Relaxed surfaces of AgPdCd3P3O12 (C2/c)

Miller indices refer to the conventional cell with roughly a = 12.4 Å, b = 13.3 Å, c = 6.6 Å, beta = 115.0°. A slab's termination, or an adsorbate's site, needn't be the most stable one. Unless it was free, the lattice is the bulk crystal's, which may come from another functional.

A (110) slab (4 Ag, 12 Cd, 48 O, 12 P and 4 Pd atoms), relaxed in r2SCAN+rVV10:
80
Lattice="6.7649 0 0 2.6233 8.7092 0 0 0 31.4598" pbc="T T F"
O 3.722 3.699 7.315
O 6.222 3.973 7.454
Cd 1.659 4.071 7.706
Ag 6.601 6.552 7.653
P 4.888 4.14 8.218
O 4.759 5.622 8.622
O 6.61 0.948 8.733
O 8.542 5.944 8.834
O 2.269 0.573 9.315
O 1.38 2.91 9.485
O 4.851 3.233 9.52
Cd 4.56 1.007 9.6
P 0.997 1.388 9.592
O 7.022 7.509 10
P 8.248 6.562 10.204
Cd 4.799 7.18 10.213
O 2.644 7.414 10.703
O 0.584 1.463 11.118
O 7.9 5.483 11.277
Pd 7.714 3.417 11.378
Pd 4.388 3.568 11.521
O 4.736 5.546 11.69
O 4.193 1.504 11.783
O 5.127 8.387 12.244
Cd 2.909 8.668 12.683
P 3.705 0.425 12.815
O 7.508 8.16 13.055
P 4.315 5.663 13.198
O 7.482 3.611 13.44
O 3.866 4.164 13.359
Cd 7.713 5.914 13.498
O 3.13 6.571 13.48
O 5.512 6.074 14.039
O 3.329 1.054 14.179
O 6.715 1.336 14.398
P 7.08 2.806 14.721
Cd 3.697 3.012 15.209
O 5.894 3.492 15.394
Ag 1.69 0.026 15.74
O 1.517 2.793 15.697
Ag 7.698 8.684 15.72
O 7.871 5.916 15.763
O 3.495 5.217 16.066
Cd 5.691 5.697 16.251
P 2.308 5.903 16.738
O 2.673 7.373 17.062
O 6.06 7.655 17.281
O 3.876 2.635 17.421
O 6.258 2.138 17.98
Cd 1.675 2.795 17.962
O 1.906 5.098 18.02
O 5.522 4.545 18.1
P 5.073 3.046 18.262
O 1.88 0.549 18.405
P 5.683 8.284 18.644
Cd 6.479 0.041 18.777
O 4.261 0.322 19.216
O 5.195 7.205 19.676
O 4.652 3.163 19.77
Pd 5 5.141 19.939
Pd 1.674 5.292 20.081
O 1.489 3.227 20.183
O 8.804 7.246 20.342
O 6.745 1.295 20.756
Cd 4.59 1.529 21.247
P 1.14 2.147 21.256
O 2.366 1.2 21.46
O 4.537 5.476 21.94
P 8.391 7.321 21.868
Cd 4.828 7.702 21.859
O 8.008 5.799 21.975
O 7.12 8.136 22.145
O 0.846 2.765 22.626
O 2.779 7.761 22.727
O 4.629 3.087 22.838
P 4.5 4.569 23.242
Ag 2.787 2.157 23.807
Cd 7.73 4.638 23.754
O 3.166 4.736 24.006
O 5.667 5.01 24.145

A (111) slab (6 Ag, 18 Cd, 72 O, 18 P and 6 Pd atoms), relaxed in r2SCAN+rVV10:
120
Lattice="9.0957 0 0 -1.0721 12.7608 0 0 0 27.2587" pbc="T T F"
O 7.399 9.466 7.495
O 6.831 6.964 7.593
Cd 0.221 10.329 7.718
O 2.232 10.958 7.698
O 8.363 3.912 8.047
Cd 0.328 2.024 8.131
O 2.372 2.583 8.112
P 7.517 8.139 8.275
O -0.254 12.452 8.293
Cd 5.041 6.093 8.426
O -0.02 7.946 8.443
Ag 1.437 6.334 8.454
O 3.118 4.888 8.831
O 6.038 4.249 9.03
O 3.675 7.612 8.987
O 4.388 11.229 8.972
P 2.83 11.466 8.993
O 3.929 0.281 9.178
Pd 5.904 0.484 9.287
P 2.614 3.511 9.295
P 7.605 4.274 9.3
O 7.941 0.619 9.365
O 6.916 8.345 9.708
P -0.969 12.507 9.656
O 8.017 5.567 9.983
O 1.305 3.661 10.111
O 2.043 10.946 10.205
O 7.813 11.123 10.235
O 3.63 2.872 10.323
O 7.596 3.078 10.333
Pd 5.625 2.85 10.42
Cd 5.805 10.191 10.421
P 3.61 7.66 10.52
Ag 0.495 9.062 10.496
O 0.978 0.545 10.653
O 2.208 7.348 11.033
O 4.008 9.058 10.97
O 4.663 6.61 11.103
Cd 3.132 0.891 11.32
Cd 0.855 5.618 11.26
Cd 6.901 7.078 11.549
Cd -0.021 2.265 11.726
O 5.419 1.441 11.911
O 4.852 11.724 11.993
Cd 2.841 10.466 12.266
O 7.807 0.573 12.479
Pd 4.438 5.113 12.532
O -0.145 7.292 12.472
O 6.34 9.074 12.491
P 6.29 0.315 12.607
O 2.429 4.854 12.617
Ag -0.755 11.346 12.621
O 1.952 2.284 12.74
O -0.347 4.256 12.675
O 6.478 5.292 12.883
O 0.89 9.536 12.979
O 2.101 12.367 13.15
P 2.451 3.53 13.465
O 4.013 3.462 13.583
P 0.404 8.205 13.591
P 7.619 4.556 13.668
O 4.01 9.299 13.676
P 5.573 9.231 13.794
O 5.922 0.394 14.109
O 7.134 3.225 14.28
O 1.546 7.469 14.376
O 6.071 10.477 14.519
Ag 8.779 1.415 14.638
O 5.594 7.907 14.641
O 8.371 8.505 14.584
Pd 3.586 7.647 14.726
P 1.734 12.446 14.652
O 1.684 3.686 14.768
O 8.169 5.469 14.787
O 0.217 12.188 14.779
Cd 5.183 2.295 14.993
O 3.172 1.037 15.266
O 2.604 11.32 15.348
Cd 8.045 10.496 15.533
Cd 1.123 5.683 15.71
Cd 4.891 11.87 15.939
Cd 7.168 7.143 15.999
O 5.815 5.413 16.226
O 3.361 6.151 16.156
O 4.015 3.702 16.288
O 7.045 12.216 16.606
P 4.414 5.101 16.739
Cd 2.219 2.57 16.838
Ag 7.529 3.699 16.762
Pd 2.399 9.91 16.839
O 0.427 9.682 16.926
O 4.393 9.889 16.936
O 0.21 1.638 17.023
O 5.98 1.815 17.053
O 6.719 9.1 17.148
O 0.006 7.194 17.276
P 8.993 0.254 17.603
O 1.107 4.415 17.55
O 0.083 12.142 17.894
P 0.419 8.486 17.959
P 5.41 9.25 17.963
Pd 2.119 12.277 17.972
O 4.094 12.48 18.08
O 1.985 8.512 18.229
P 5.194 1.295 18.266
O 3.636 1.532 18.287
O 4.348 5.149 18.271
O 4.905 7.872 18.428
O 8.044 4.814 18.816
Ag 6.587 6.427 18.805
Cd 2.982 6.668 18.833
O 8.278 0.309 18.966
P 0.506 4.622 18.984
O 5.651 10.178 19.146
Cd 7.696 10.736 19.128
O -0.34 8.849 19.212
Cd 7.803 2.432 19.54
O 5.792 1.803 19.561
O 1.193 5.797 19.666
O 0.624 3.295 19.764
